Relaxed structures: R-3m AgScO2(0001) on I-42d AgGaTe2(103)

8 cells of AgScO2(0001) on 1 of AgGaTe2(103), with [11-20] along [010]; the film is strained by +1.4% and −1.2% in the plane and +0.1% along its normal. The learned potential PET-MAD placed the film on the substrate, for up to three pairs of terminations. DFT then relaxed up to 6 Å on each side of the interface, with the rest of the substrate held and the rest of the film rigid, and the same atoms of each slab alone.

The interface (38 Ag, 14 Ga, 48 O, 24 Sc and 28 Te atoms), relaxed in r2SCAN+rVV10:
152
Lattice="6.3196 0 0 -3.1598 11.2369 0 0 0 56" pbc="T T F"
Te 4.617 5.268 7.051
Te 4.864 1.165 8.031
Ga -0.509 3.585 8.378
Te 1.492 8.269 9.1
Ag 3.329 6.118 9.323
Ga 2.787 10.475 9.355
Te 1.505 3.96 9.98
Ag 3.229 1.78 10.233
Te -1.46 10.763 10.841
Ga 0.016 8.566 11.251
Te -1.511 6.491 11.665
Ga 0.024 4.383 12.107
Te 4.727 2.345 12.55
Ag 0 0.103 12.955
Te 1.468 9.197 13.379
Ag 3.16 7.055 13.803
Te 1.58 4.817 14.167
Ga 3.16 2.769 14.652
Te 1.692 0.626 15.076
Ga 0 9.72 15.5
Te -1.58 7.672 15.984
Ag 0 5.434 16.348
Te 4.628 3.292 16.773
Ag 0 1.149 17.197
Te 1.58 10.149 17.561
Ga 3.16 8.1 18.045
Te 1.692 5.957 18.469
Ga 3.16 3.814 18.893
Te 1.58 1.766 19.378
Ag 0 10.766 19.742
Te -1.692 8.623 20.166
Ag 0 6.48 20.59
Te 4.74 4.243 20.954
Ga 0 2.195 21.438
Te 4.852 0.052 21.863
Ga 3.16 9.146 22.287
Te 1.58 7.097 22.771
Ag 3.16 4.86 23.135
Te 1.468 2.717 23.559
Ag 3.16 0.575 23.984
Te -1.58 9.574 24.348
Ga 0 7.526 24.832
Te -1.468 5.383 25.256
Ga 0.025 3.24 25.699
Te 4.759 1.177 26.081
Ag 3.229 10.235 26.608
Te 1.476 8.093 27.005
Ag 3.098 5.85 27.27
Te 1.544 3.672 27.8
Ga 3.265 1.646 28.207
Te -1.47 10.812 28.79
Ga -0.005 8.673 29.104
Ag -0.73 4.414 29.267
Te 4.361 6.942 29.587
Te 4.696 2.03 30.238
Ag 0.69 0.031 31.217
Ag 2.368 2.514 31.418
Ag -0.046 7.626 31.431
Ag 2.77 8.187 31.402
Ag 4.052 4.912 31.483
O 1.242 8.754 32.939
O -1.933 8.82 33.026
O 2.772 0.429 33.091
O 6.011 0.38 33.092
O 1.249 3.204 33.117
O 4.383 3.265 33.132
O 2.838 6.027 33.117
O -0.344 6.085 33.057
Sc 4.385 1.342 34.033
Sc -0.358 9.819 34.014
Sc -0.336 4.138 34.064
Sc 2.832 9.79 34.133
Sc 1.239 1.347 34.182
Sc 2.825 4.158 34.206
Sc 1.25 6.919 34.173
Sc -1.912 6.98 34.163
O -0.363 2.294 35.139
O 2.807 7.933 35.14
O -0.312 7.956 35.125
O -1.915 10.675 35.141
O 1.23 10.695 35.1
O 2.84 2.278 35.161
O 1.216 5.096 35.155
O 4.433 5.126 35.156
Ag -0.335 2.286 37.208
Ag 2.825 2.286 37.208
Ag 1.245 5.095 37.208
Ag 4.404 5.095 37.208
Ag -0.335 7.904 37.208
Ag 2.825 7.904 37.208
Ag -1.915 10.714 37.208
Ag 1.245 10.714 37.208
O -0.335 2.28 39.278
O 2.825 2.28 39.278
O 1.245 5.089 39.278
O 4.405 5.089 39.278
O -0.335 7.898 39.278
O 2.825 7.898 39.278
O -1.915 10.708 39.278
O 1.245 10.708 39.278
Sc 2.825 0.412 40.307
Sc 5.985 0.412 40.307
Sc 1.245 3.222 40.307
Sc 4.405 3.222 40.307
Sc -0.335 6.031 40.307
Sc 2.825 6.031 40.307
Sc -1.915 8.84 40.307
Sc 1.245 8.84 40.307
O 1.245 1.354 41.337
O 4.405 1.354 41.337
O -0.335 4.163 41.337
O 2.825 4.163 41.337
O -1.915 6.973 41.337
O 1.245 6.973 41.337
O -0.335 9.782 41.337
O 2.825 9.782 41.337
Ag 1.245 1.35 43.406
Ag 4.405 1.35 43.406
Ag -0.335 4.159 43.406
Ag 2.825 4.159 43.406
Ag -1.915 6.968 43.406
Ag 1.245 6.968 43.406
Ag -0.335 9.777 43.406
Ag 2.825 9.777 43.406
O 1.249 1.309 45.459
O 4.409 1.309 45.459
O -0.33 4.181 45.469
O 2.83 4.181 45.469
O -1.911 6.928 45.459
O 1.249 6.928 45.459
O -0.33 9.8 45.469
O 2.83 9.8 45.469
Sc -0.331 2.311 46.418
Sc 2.829 2.311 46.418
Sc -0.331 7.929 46.418
Sc 2.829 7.929 46.418
Sc 1.249 5.072 46.554
Sc 4.409 5.072 46.554
Sc -1.911 10.691 46.554
Sc 1.249 10.691 46.554
O 1.249 3.211 47.478
O 4.408 3.211 47.478
O -1.911 8.829 47.478
O 1.249 8.829 47.478
O 2.83 0.438 47.563
O 5.989 0.438 47.563
O -0.33 6.056 47.563
O 2.83 6.056 47.563
Ag 1.245 1.484 48.956
Ag 4.405 1.484 48.956
Ag -1.915 7.103 48.956
Ag 1.245 7.103 48.956

The strained slab of R-3m AgScO2(0001) alone (24 Ag, 48 O and 24 Sc atoms), relaxed in r2SCAN+rVV10:
96
Lattice="6.3196 0 0 -3.1598 11.2369 0 0 0 30.72" pbc="T T F"
Ag 1.268 4.942 6.681
Ag 4.428 4.942 6.681
Ag -1.892 10.561 6.681
Ag 1.268 10.561 6.681
O 2.847 0.385 8.075
O 6.007 0.385 8.075
O -0.313 6.003 8.075
O 2.847 6.003 8.075
O 1.268 3.248 8.176
O 4.427 3.248 8.176
O -1.892 8.867 8.176
O 1.268 8.867 8.176
Sc 1.267 1.376 9.089
Sc 4.427 1.376 9.089
Sc -1.892 6.994 9.089
Sc 1.267 6.994 9.089
Sc -0.312 4.134 9.259
Sc 2.848 4.134 9.259
Sc -0.312 9.753 9.259
Sc 2.848 9.753 9.259
O -0.313 2.258 10.182
O 2.847 2.258 10.182
O 1.267 5.146 10.198
O 4.427 5.146 10.198
O -0.312 7.876 10.182
O 2.847 7.876 10.182
O -1.892 10.764 10.197
O 1.267 10.764 10.197
Ag -0.313 2.281 12.258
Ag 2.847 2.281 12.258
Ag 1.267 5.09 12.258
Ag 4.426 5.09 12.258
Ag -0.313 7.899 12.258
Ag 2.847 7.899 12.258
Ag -1.893 10.708 12.258
Ag 1.267 10.708 12.258
O -0.313 2.275 14.328
O 2.847 2.275 14.328
O 1.267 5.084 14.328
O 4.427 5.084 14.328
O -0.313 7.893 14.328
O 2.847 7.893 14.328
O -1.893 10.703 14.328
O 1.267 10.703 14.328
Sc 2.847 0.407 15.357
Sc 6.007 0.407 15.357
Sc 1.267 3.216 15.357
Sc 4.427 3.216 15.357
Sc -0.313 6.026 15.357
Sc 2.847 6.026 15.357
Sc -1.893 8.835 15.357
Sc 1.267 8.835 15.357
O 1.267 1.349 16.387
O 4.427 1.349 16.387
O -0.313 4.158 16.387
O 2.847 4.158 16.387
O -1.893 6.967 16.387
O 1.267 6.967 16.387
O -0.313 9.777 16.387
O 2.847 9.777 16.387
Ag 1.267 1.344 18.456
Ag 4.426 1.344 18.456
Ag -0.313 4.154 18.456
Ag 2.847 4.154 18.456
Ag -1.893 6.963 18.456
Ag 1.267 6.963 18.456
Ag -0.313 9.772 18.456
Ag 2.847 9.772 18.456
O 1.271 1.304 20.509
O 4.431 1.304 20.509
O -0.308 4.176 20.519
O 2.852 4.176 20.519
O -1.889 6.922 20.509
O 1.271 6.922 20.509
O -0.308 9.795 20.519
O 2.852 9.795 20.519
Sc -0.309 2.305 21.468
Sc 2.851 2.305 21.468
Sc -0.309 7.924 21.468
Sc 2.851 7.924 21.468
Sc 1.271 5.067 21.604
Sc 4.431 5.067 21.604
Sc -1.889 10.686 21.604
Sc 1.271 10.686 21.604
O 1.271 3.205 22.528
O 4.43 3.205 22.528
O -1.889 8.824 22.528
O 1.271 8.824 22.528
O 2.852 0.432 22.613
O 6.011 0.432 22.613
O -0.308 6.051 22.613
O 2.852 6.051 22.613
Ag 1.267 1.479 24.006
Ag 4.427 1.479 24.006
Ag -1.893 7.098 24.006
Ag 1.267 7.098 24.006

The interface (38 Ag, 14 Ga, 48 O, 24 Sc and 28 Te atoms), relaxed in r2SCAN+rVV10:
152
Lattice="6.3196 0 0 -3.1598 11.2369 0 0 0 56" pbc="T T F"
Te 1.015 3.816 7.077
Te -1.675 10.644 7.67
Ag 2.974 5.353 7.906
Ag 2.562 1.885 8.319
Ga -0.43 9.004 9.064
Te -1.375 6.569 9.199
Ga 0.077 4.318 9.419
Te 4.76 2.287 9.944
Ag 0.312 0.142 10.082
Te 1.521 9.314 10.744
Ag 3.053 7.042 11.209
Te 1.569 4.751 11.56
Ga 3.209 2.735 12.015
Te 1.692 0.626 12.454
Ga 0 9.72 12.878
Te -1.58 7.672 13.362
Ag 0 5.434 13.726
Te 4.628 3.292 14.15
Ag 0 1.149 14.575
Te 1.58 10.149 14.939
Ga 3.16 8.1 15.423
Te 1.692 5.957 15.847
Ga 3.16 3.814 16.271
Te 1.58 1.766 16.756
Ag 0 10.766 17.12
Te -1.692 8.623 17.544
Ag 0 6.48 17.968
Te 4.74 4.243 18.332
Ga 0 2.195 18.816
Te 4.852 0.052 19.24
Ga 3.16 9.146 19.665
Te 1.58 7.097 20.149
Ag 3.16 4.86 20.513
Te 1.468 2.717 20.937
Ag 3.16 0.575 21.361
Te -1.58 9.574 21.725
Ga 0 7.526 22.21
Te -1.468 5.383 22.634
Ga 0 3.24 23.058
Te 4.74 1.192 23.542
Ag 3.16 10.191 23.907
Te 1.468 8.049 24.331
Ag 3.16 5.906 24.755
Te 1.624 3.618 25.075
Ga 3.268 1.617 25.675
Te -1.509 10.735 26.03
Ga -0.242 8.473 26.384
Te -1.525 6.209 26.977
Ag 0.206 3.59 27.375
Ag 5.951 0.253 27.886
Te 4.208 2.331 27.958
Te 1.63 8.903 28.318
Ga 2.807 6.578 28.619
Te 0.955 4.969 29.721
Te 1.519 0.789 29.868
Ag 5.392 0.297 30.947
Ag 1.835 8.715 30.956
Ag -0.932 9.813 31.142
Ag 2.964 6.006 31.166
Ga 1.227 2.805 31.529
O -0.23 2.909 32.751
O 2.563 2.937 32.835
O 4.301 0.128 32.869
O 4.248 5.757 32.895
O -0.445 8.592 32.892
O 2.684 8.565 32.901
O 1.189 5.746 32.971
O 1.127 0.184 33.133
Sc 4.289 1.997 33.766
Sc -0.436 4.85 33.836
Sc -2.024 7.627 33.895
Sc 1.111 7.604 33.946
Sc -0.449 10.441 33.989
Sc 2.716 10.432 33.964
Sc 2.7 4.84 34.052
Sc 1.124 1.931 34.235
O 4.328 3.805 34.888
O -0.479 6.658 34.948
O 2.83 1.108 34.986
O 5.752 1.096 34.986
O 1.094 3.886 35.002
O 2.722 6.701 34.988
O -2.032 9.449 34.985
O 1.128 9.476 34.992
Ag 2.71 1.061 37.041
Ag 5.869 1.061 37.041
Ag 1.13 3.87 37.041
Ag 4.29 3.87 37.041
Ag -0.45 6.679 37.041
Ag 2.71 6.679 37.041
Ag -2.03 9.489 37.041
Ag 1.13 9.489 37.041
O 2.71 1.067 39.111
O 5.87 1.067 39.111
O 1.13 3.876 39.111
O 4.29 3.876 39.111
O -0.45 6.685 39.111
O 2.71 6.685 39.111
O -2.03 9.495 39.111
O 1.13 9.495 39.111
Sc 1.13 0.125 40.14
Sc 4.29 0.125 40.14
Sc -0.45 2.935 40.14
Sc 2.71 2.935 40.14
Sc 1.13 5.744 40.14
Sc 4.29 5.744 40.14
Sc -0.45 8.553 40.14
Sc 2.71 8.553 40.14
O 1.13 1.993 41.17
O 4.29 1.993 41.17
O -0.45 4.802 41.17
O 2.71 4.802 41.17
O -2.03 7.611 41.17
O 1.13 7.611 41.17
O -0.45 10.42 41.17
O 2.71 10.42 41.17
Ag 1.13 1.997 43.24
Ag 4.29 1.997 43.24
Ag -0.45 4.806 43.24
Ag 2.71 4.806 43.24
Ag -2.03 7.616 43.24
Ag 1.13 7.616 43.24
Ag -0.45 10.425 43.24
Ag 2.71 10.425 43.24
O 1.135 1.975 45.303
O 4.295 1.975 45.303
O -0.446 4.847 45.292
O 2.714 4.847 45.292
O -2.025 7.593 45.303
O 1.135 7.593 45.303
O -0.446 10.465 45.292
O 2.714 10.465 45.292
Sc 1.134 3.846 46.251
Sc 4.294 3.846 46.251
Sc -2.026 9.464 46.251
Sc 1.134 9.464 46.251
Sc 2.714 1.084 46.387
Sc 5.874 1.084 46.387
Sc -0.446 6.702 46.387
Sc 2.714 6.702 46.387
O -0.446 2.945 47.312
O 2.714 2.945 47.312
O -0.446 8.564 47.312
O 2.714 8.564 47.312
O 1.135 0.1 47.396
O 4.295 0.1 47.396
O 1.135 5.718 47.396
O 4.295 5.718 47.396
Ag -0.45 4.672 48.789
Ag 2.71 4.672 48.789
Ag -0.45 10.29 48.789
Ag 2.71 10.29 48.789
